Relaxed surfaces of Sc3MgAu4 (R-3m)

Miller indices refer to the conventional cell with roughly a = 4.8 Å, c = 23.5 Å. A slab's termination, or an adsorbate's site, needn't be the most stable one. Unless it was free, the lattice is the bulk crystal's, which may come from another functional.

A (0001) slab (8 Au, 2 Mg and 6 Sc atoms), relaxed in r2SCAN with the first 6 atoms held:
16
Lattice="4.7426 0 0 -2.3713 4.1072 0 0 0 29.4132" pbc="T T F"
Au 0 2.738 12.22
Sc 0 0 13.363
Au 2.371 1.369 14.19
Mg 0 2.738 15.223
Au 0 0 16.256
Sc 2.371 1.369 17.084
Mg 0 0 7.624
Au 2.371 1.369 8.488
Sc 0 2.738 9.305
Au 0 0 10.524
Sc 2.371 1.369 11.328
Au 0 2.738 18.327
Sc 0 0 19.119
Au 2.371 1.369 19.962
Sc 0 2.738 21.167
Au 0 0 21.771

A (0001) slab (16 Au, 4 Mg and 12 Sc atoms), relaxed in r2SCAN:
32
Lattice="4.7426 0 0 0 8.2144 0 0 0 30.4462" pbc="T T F"
Mg 0 8.211 7.649
Au 2.371 1.247 8.545
Au 0 5.549 8.608
Sc 0 2.758 9.261
Sc 2.371 6.804 9.289
Au 2.371 4.07 10.405
Au 0 0.053 10.593
Sc 2.371 1.389 11.319
Sc 0 5.458 11.326
Au 0 2.747 12.137
Au 2.371 6.836 12.13
Sc 2.371 4.116 13.338
Sc 0 8.202 13.391
Au 2.371 1.372 14.178
Au 0 5.457 14.215
Mg 0 2.74 15.209
Mg 2.371 6.843 15.237
Au 2.371 4.126 16.232
Au 0 8.211 16.268
Sc 2.371 1.382 17.055
Sc 0 5.468 17.109
Au 0 2.748 18.317
Au 2.371 6.837 18.31
Sc 2.371 4.126 19.121
Sc 0 8.194 19.128
Au 2.371 1.316 19.854
Au 0 5.513 20.041
Sc 0 2.78 21.158
Sc 2.371 6.826 21.185
Au 2.371 4.034 21.838
Au 0 0.123 21.901
Mg 2.371 1.372 22.797

A (01-18) slab (20 Au, 5 Mg and 15 Sc atoms), relaxed in r2SCAN:
40
Lattice="4.7426 0 0 0 13.4306 0 0 0 24.553" pbc="T T F"
Sc 2.371 3.415 7.422
Sc 2.371 13.428 7.474
Sc 2.371 6.769 7.577
Mg 2.371 10.096 7.6
Au 0 1.744 7.678
Au 0 5.094 7.671
Au 0 8.347 7.667
Au 0 11.795 7.687
Au 2.371 1.72 9.705
Au 2.371 5.035 9.779
Sc 0 10.033 9.836
Sc 0 0.044 9.878
Sc 0 3.447 9.942
Mg 0 6.737 9.974
Au 2.371 8.374 9.956
Au 2.371 11.894 9.982
Au 0 1.709 12.218
Sc 2.371 6.679 12.228
Au 0 11.716 12.154
Sc 2.371 0.118 12.325
Mg 2.371 3.399 12.277
Au 0 5.088 12.335
Sc 2.371 10.114 12.277
Au 0 8.512 12.399
Mg 0 0.06 14.579
Sc 0 3.351 14.611
Au 2.371 8.334 14.571
Au 2.371 11.854 14.597
Sc 0 6.753 14.675
Sc 0 10.195 14.717
Au 2.371 1.763 14.774
Au 2.371 5.077 14.848
Au 0 1.703 16.882
Au 0 5.054 16.875
Au 0 8.433 16.866
Au 0 11.881 16.886
Sc 2.371 0.028 16.976
Mg 2.371 10.132 16.953
Sc 2.371 3.383 17.131
Sc 2.371 6.8 17.08

A (11-20) slab (20 Au, 5 Mg and 15 Sc atoms), relaxed in r2SCAN:
40
Lattice="8.2144 0 0 2.7381 7.7731 0 0 0 24.3852" pbc="T T F"
Sc 0 0 7.358
Sc 2.75 2.008 7.474
Mg 5.476 3.887 7.467
Sc 8.203 5.766 7.474
Au 5.473 0.92 7.607
Au 8.262 2.88 7.594
Au 2.691 4.893 7.594
Au 5.48 6.853 7.607
Au 1.303 0.855 9.729
Au 9.65 6.919 9.729
Sc 4.107 0 9.829
Sc 6.83 2.031 9.811
Au 4.049 2.844 9.81
Au 6.903 4.929 9.81
Sc 4.123 5.742 9.811
Mg 1.369 3.887 9.861
Sc 0 0 12.193
Au 5.498 0.883 12.193
Sc 2.723 2.006 12.193
Au 8.199 2.865 12.193
Mg 5.476 3.887 12.193
Au 2.754 4.908 12.193
Sc 8.23 5.767 12.193
Au 5.455 6.89 12.193
Mg 1.369 3.887 14.524
Sc 4.107 0 14.556
Sc 6.83 2.031 14.575
Au 4.049 2.844 14.575
Au 6.903 4.929 14.575
Sc 4.123 5.742 14.575
Au 1.303 0.855 14.656
Au 9.65 6.919 14.656
Au 5.473 0.92 16.778
Au 8.262 2.88 16.791
Au 2.691 4.893 16.791
Au 5.48 6.853 16.778
Sc 2.75 2.008 16.911
Mg 5.476 3.887 16.918
Sc 8.203 5.766 16.911
Sc 0 0 17.028

A (01-15) slab (32 Au, 8 Mg and 24 Sc atoms), relaxed in r2SCAN:
64
Lattice="4.7426 0 0 0 20.7153 0 0 0 27.2294" pbc="T T F"
Sc 0 0.037 7.568
Au 2.371 19.279 7.986
Au 0 8.58 8.121
Sc 0 17.458 8.164
Sc 2.371 7.069 8.267
Au 0 5.478 8.777
Au 2.371 15.91 8.751
Mg 2.371 3.809 8.999
Mg 0 14.228 9.071
Au 0 2.164 9.314
Au 2.371 12.529 9.5
Sc 0 10.97 9.7
Sc 2.371 0.665 9.82
Au 2.371 9.319 10.03
Au 0 19.521 10.07
Sc 2.371 18.008 10.508
Sc 0 7.637 10.569
Au 2.371 6.076 10.963
Au 0 16.507 10.965
Sc 2.371 14.64 11.236
Sc 0 4.294 11.286
Au 2.371 2.778 11.754
Au 0 13.02 11.768
Mg 0 1.104 12.07
Mg 2.371 11.455 12.112
Au 0 9.869 12.324
Au 2.371 20.158 12.385
Sc 2.371 8.297 12.848
Sc 0 18.618 12.903
Au 2.371 16.823 13.101
Au 0 6.475 13.183
Sc 0 15.264 13.577
Sc 2.371 4.951 13.652
Au 2.371 13.74 14.047
Au 0 3.392 14.129
Sc 2.371 1.597 14.327
Sc 0 11.918 14.382
Au 0 0.057 14.845
Au 2.371 10.346 14.906
Mg 0 8.76 15.118
Mg 2.371 19.111 15.159
Au 2.371 7.195 15.462
Au 0 17.437 15.476
Sc 2.371 15.921 15.944
Sc 0 5.575 15.994
Au 2.371 3.708 16.264
Au 0 14.139 16.267
Sc 0 2.207 16.721
Sc 2.371 12.578 16.66
Au 2.371 0.695 17.159
Au 0 10.896 17.199
Sc 0 19.55 17.409
Sc 2.371 9.245 17.529
Au 0 7.686 17.729
Au 2.371 18.052 17.916
Mg 2.371 5.987 18.159
Mg 0 16.406 18.23
Au 0 4.305 18.478
Au 2.371 14.737 18.453
Sc 0 13.146 18.962
Sc 2.371 2.757 19.066
Au 2.371 11.635 19.108
Au 0 0.936 19.243
Sc 2.371 20.178 19.662

A (1 0 -1 16) slab (32 Au, 8 Mg and 24 Sc atoms), relaxed in r2SCAN:
64
Lattice="4.7426 0 0 0 23.2435 0 0 0 24.6819" pbc="T T F"
Sc 0 7.781 7.616
Sc 0 13.614 7.587
Sc 0 2.004 7.746
Au 0 16.522 7.724
Mg 0 19.437 7.692
Au 0 22.358 7.734
Au 0 10.657 7.793
Au 0 4.887 7.872
Mg 2.371 0.027 8.843
Au 2.371 2.921 8.768
Sc 2.371 11.574 8.809
Sc 2.371 17.504 8.782
Au 2.371 8.607 8.871
Au 2.371 14.422 8.852
Au 2.371 20.356 8.897
Sc 2.371 5.775 8.982
Sc 0 15.531 10.25
Sc 0 21.357 10.228
Au 0 6.876 10.308
Au 0 12.711 10.27
Au 0 1.025 10.416
Mg 0 3.908 10.437
Sc 0 9.675 10.377
Au 0 18.395 10.531
Au 2.371 16.557 11.438
Sc 2.371 2.044 11.525
Au 2.371 10.697 11.514
Sc 2.371 19.447 11.605
Au 2.371 4.912 11.727
Mg 2.371 7.78 11.675
Sc 2.371 13.546 11.65
Au 2.371 22.359 11.656
Sc 0 5.864 13.031
Mg 0 11.631 13.007
Au 0 14.499 12.955
Au 0 20.295 13.026
Sc 0 23.207 13.077
Au 0 2.854 13.244
Au 0 8.714 13.168
Sc 0 17.367 13.157
Au 2.371 1.016 14.151
Mg 2.371 15.503 14.244
Sc 2.371 9.735 14.305
Au 2.371 18.386 14.266
Sc 2.371 3.879 14.432
Au 2.371 6.7 14.412
Au 2.371 12.535 14.374
Sc 2.371 21.297 14.454
Sc 0 13.636 15.7
Au 0 4.988 15.83
Au 0 10.803 15.811
Mg 0 19.383 15.839
Au 0 22.298 15.785
Sc 0 1.907 15.9
Sc 0 7.837 15.872
Au 0 16.49 15.913
Au 2.371 14.524 16.809
Au 2.371 8.754 16.889
Sc 2.371 17.407 16.936
Au 2.371 20.296 16.948
Au 2.371 2.889 16.958
Mg 2.371 23.217 16.99
Sc 2.371 5.797 17.095
Sc 2.371 11.63 17.066

A (12-38) slab (32 Au, 8 Mg and 24 Sc atoms), relaxed in r2SCAN:
64
Lattice="9.5085 0 0 -4.731 11.6217 0 0 0 24.5747" pbc="T T F"
Sc 7.107 0.073 7.547
Sc 2.349 5.847 7.562
Mg 2.424 0.01 7.664
Au 2.322 2.922 7.679
Au 7.19 2.96 7.717
Sc -2.329 5.865 7.661
Au 2.409 8.792 7.721
Au -2.343 8.712 7.788
Au -0.061 0.936 8.742
Sc 4.742 3.807 8.685
Au 4.717 6.685 8.693
Au 0.067 6.765 8.774
Sc -0.008 9.658 8.849
Sc 4.829 9.703 8.816
Au 4.84 0.894 8.945
Mg 0.033 3.887 8.854
Sc 2.307 1.906 10.215
Sc 2.416 7.788 10.244
Sc 7.223 1.99 10.268
Au 7.082 4.877 10.263
Au 2.505 4.976 10.309
Mg -2.323 7.757 10.34
Au 2.419 10.726 10.273
Au -2.341 10.674 10.415
Au 4.68 2.94 11.408
Sc -0.025 5.796 11.517
Au 4.74 8.792 11.505
Mg 0.029 0.038 11.588
Sc 4.767 0.028 11.619
Au 0.075 2.93 11.632
Sc 4.845 5.89 11.557
Au 0.155 8.79 11.636
Au 7.114 0.964 12.943
Au 2.304 6.726 12.939
Sc 2.422 3.866 12.956
Mg 7.161 3.857 12.986
Sc -2.387 9.626 13.018
Au -2.282 6.725 13.07
Sc 2.483 9.72 13.058
Au 2.51 0.955 13.166
Au 4.8 4.843 14.16
Mg 4.782 7.759 14.235
Sc -0.034 1.904 14.307
Au 0.04 4.79 14.301
Sc 0.042 7.728 14.33
Au -0.046 10.54 14.266
Au 4.885 10.639 14.312
Sc 4.883 1.988 14.36
Au 2.35 3 15.63
Mg 7.156 0.007 15.72
Sc 2.466 5.858 15.726
Au 7.25 2.958 15.832
Sc 7.138 5.813 15.758
Au 2.392 8.751 15.801
Sc 2.447 0.087 15.89
Au -2.259 8.831 15.882
Au 4.801 6.804 16.786
Au -0.001 0.935 16.858
Au 4.868 0.973 16.895
Mg 4.766 3.885 16.91
Au 0.05 6.724 16.854
Sc 4.787 9.651 16.913
Sc 0.083 3.822 17.028
Sc 0.109 9.669 17.013

A (10-10) slab (32 Au, 8 Mg and 24 Sc atoms), relaxed in r2SCAN:
64
Lattice="4.7426 0 0 0 23.3194 0 0 0 24.4835" pbc="T T F"
Sc 0 5.706 7.537
Sc 0 23.297 7.544
Au 0 8.685 7.638
Mg 0 11.601 7.629
Au 0 2.843 7.709
Au 0 14.559 7.718
Sc 0 17.518 7.678
Au 0 20.42 7.711
Au 2.371 16.391 8.639
Au 2.371 4.947 8.693
Sc 2.371 7.773 8.686
Mg 2.371 19.499 8.741
Sc 2.371 2.025 8.82
Au 2.371 10.644 8.841
Sc 2.371 13.51 8.757
Au 2.371 22.51 8.801
Sc 0 9.754 10.208
Sc 0 15.537 10.232
Au 0 0.826 10.281
Mg 0 3.865 10.26
Au 0 6.786 10.256
Au 0 18.397 10.286
Sc 0 21.317 10.252
Au 0 12.67 10.37
Au 2.371 8.551 11.404
Au 2.371 14.553 11.443
Au 2.371 2.815 11.545
Sc 2.371 5.716 11.488
Mg 2.371 11.611 11.526
Sc 2.371 17.507 11.451
Au 2.371 20.409 11.509
Sc 2.371 23.297 11.561
Au 0 4.959 12.939
Sc 0 7.795 12.922
Sc 0 2.057 12.995
Au 0 10.684 12.975
Sc 0 13.585 13.033
Au 0 16.539 13.04
Mg 0 19.481 12.957
Au 0 22.542 13.079
Au 2.371 18.423 14.114
Au 2.371 0.987 14.228
Mg 2.371 3.908 14.224
Au 2.371 6.947 14.203
Sc 2.371 9.775 14.232
Au 2.371 12.695 14.197
Sc 2.371 15.555 14.252
Sc 2.371 21.338 14.276
Au 0 20.448 15.643
Sc 0 5.748 15.664
Au 0 8.582 15.683
Mg 0 11.594 15.743
Sc 0 17.582 15.727
Sc 0 0.001 15.797
Au 0 2.826 15.791
Au 0 14.701 15.845
Au 2.371 4.93 16.775
Au 2.371 10.672 16.773
Sc 2.371 13.574 16.806
Au 2.371 16.533 16.766
Au 2.371 22.407 16.846
Sc 2.371 2.067 16.947
Sc 2.371 7.795 16.94
Mg 2.371 19.492 16.855
